Relaxed structures from a DFT study of interstitial N in ZrO2 (P21/c)

They can include metastable forms, forms that only their symmetry keeps from distorting, and reference structures, such as a clean host or a free molecule. Many lattices were held, and may come from another functional. Learned potentials proposed many of the starting structures, and made any amorphous part.

A supercell with the defect (1 N, 96 O and 48 Zr atoms, net moment 1 μB), relaxed in HSE06:
145
Lattice="-4.2917 -10.4497 -5.2508 4.2917 -10.4497 5.2508 -11.1685 5.2249 5.2802" pbc="T T T"
Zr -3.372 -10.224 -3.731
O -4.905 -9.117 -2.756
O -4.492 -11.819 -2.504
O -4.501 -6.572 -2.496
O -7.499 -9.12 -2.04
O -2.619 -14.783 -1.833
O -2.61 -9.556 -1.822
O -2.615 -4.325 -1.829
Zr -6.029 -10.703 -1.491
Zr -6.066 -5.453 -1.507
Zr -3.813 -13.3 -1.091
N -8.073 -9.975 -1.128
Zr -3.814 -8.063 -1.099
Zr -9.035 -7.977 -0.994
O -2.105 -17.383 -0.787
O -7.116 -12.378 -0.837
O -2.099 -12.178 -0.793
O -12.422 -6.931 -0.76
O -2.102 -6.943 -0.796
O -7.294 -6.871 -0.699
O -0.222 -19.627 -0.135
O -5.355 -14.441 -0.097
O -0.224 -14.411 -0.119
O -5.398 -9.175 -0.109
O -0.219 -9.177 -0.126
O -10.605 -9.146 -0.067
O -10.534 -3.949 -0.104
O -5.379 -3.949 -0.116
O -0.24 -3.949 -0.12
O -4.901 -11.714 0.136
O -4.921 -6.491 0.134
O -10.103 -6.474 0.153
O -3.037 -13.977 0.801
O -3.053 -8.735 0.795
O -13.352 -3.504 0.813
O -8.211 -3.494 0.816
O -3.058 -3.496 0.815
O -8.286 -8.571 0.959
Zr -1.337 -18.08 1.096
Zr -6.488 -12.863 1.109
Zr -1.334 -12.848 1.101
Zr -11.663 -7.622 1.148
Zr -6.495 -7.582 1.149
Zr -1.34 -7.619 1.097
Zr -11.642 -2.387 1.119
Zr -6.497 -2.401 1.116
Zr -1.348 -2.38 1.119
Zr -4.277 0.206 1.445
Zr -4.241 -15.466 1.543
Zr 0.906 -15.456 1.525
Zr -9.385 -10.207 1.532
Zr -4.255 -10.223 1.534
Zr 0.916 -10.224 1.514
Zr -4.241 -5.009 1.537
Zr 0.9 -5.003 1.527
Zr -9.4 -4.989 1.561
O -7.659 -11.306 1.795
O -2.539 -11.349 1.831
O -2.529 -6.125 1.835
O -2.552 -16.614 1.866
O -12.84 -6.113 1.871
O -7.667 -6.059 1.874
O -7.668 -0.887 1.853
O -2.565 -0.866 1.883
O -5.812 -14.338 2.518
O -0.656 -14.339 2.507
O -10.97 -9.105 2.544
O -5.814 -9.103 2.526
O -0.657 -9.111 2.494
O -10.961 -3.871 2.528
O -5.803 -3.88 2.517
O -0.669 -3.892 2.513
O -5.752 1.331 2.513
O -0.205 -11.8 2.746
O -0.203 -6.57 2.749
O -5.337 -1.355 2.739
O -5.389 -17.011 2.774
O -10.503 -11.785 2.761
O -5.355 -11.795 2.763
O -10.506 -6.564 2.778
O -5.358 -6.571 2.77
O -10.505 -1.335 2.773
O -8.649 -14.78 3.44
O -3.477 -14.771 3.424
O -3.483 -9.554 3.424
O 1.679 -9.548 3.391
O -3.506 -4.393 3.448
O -8.616 0.906 3.442
O -8.65 -9.591 3.462
O -8.637 -4.318 3.454
Zr -6.947 -15.88 3.746
Zr -12.072 -10.67 3.749
Zr -6.92 -10.668 3.74
Zr -1.781 -10.678 3.709
Zr -1.767 -5.458 3.739
Zr -6.884 -0.207 3.746
Zr -12.075 -5.449 3.761
Zr -6.92 -5.433 3.757
Zr -12.074 -0.22 3.754
Zr 0.478 -13.29 4.15
Zr 0.484 -8.062 4.136
Zr -9.833 -13.276 4.166
Zr -4.678 -13.281 4.162
Zr -9.825 -8.064 4.175
Zr -4.675 -8.062 4.173
Zr -9.823 -2.82 4.178
Zr -4.644 -2.841 4.158
Zr -9.829 2.391 4.18
O -8.105 -12.179 4.459
O -2.963 -12.168 4.469
O 2.169 -12.144 4.484
O -2.956 -6.958 4.475
O -8.112 -6.949 4.476
O -8.105 -1.7 4.475
O -1.093 -9.19 5.117
O -6.234 -3.949 5.146
O -6.238 -9.184 5.151
O -10.943 -11.725 5.403
O -5.784 -11.716 5.394
O -0.635 -11.714 5.364
O -10.939 -6.498 5.401
O -5.787 -6.496 5.399
O -0.629 -6.52 5.393
O -10.942 -1.265 5.401
O -5.77 -1.26 5.38
O -10.953 3.959 5.407
O 1.264 -8.785 5.976
O -9.066 -8.733 6.074
O -3.903 -8.739 6.063
O -9.056 -3.501 6.064
O -3.928 -3.493 6.085
O -9.088 1.73 6.084
Zr -7.353 -7.621 6.376
Zr -2.202 -7.612 6.373
Zr -7.345 -2.378 6.365
Zr -5.097 -10.231 6.805
Zr -5.119 -5.002 6.794
O -8.547 -11.343 7.106
O -8.548 -6.127 7.11
O -3.407 -6.119 7.096
O -8.55 -0.893 7.109
O -6.666 -9.107 7.782
O -6.678 -3.875 7.772
O -6.224 -6.567 8.029
Zr -7.786 -5.446 9.004
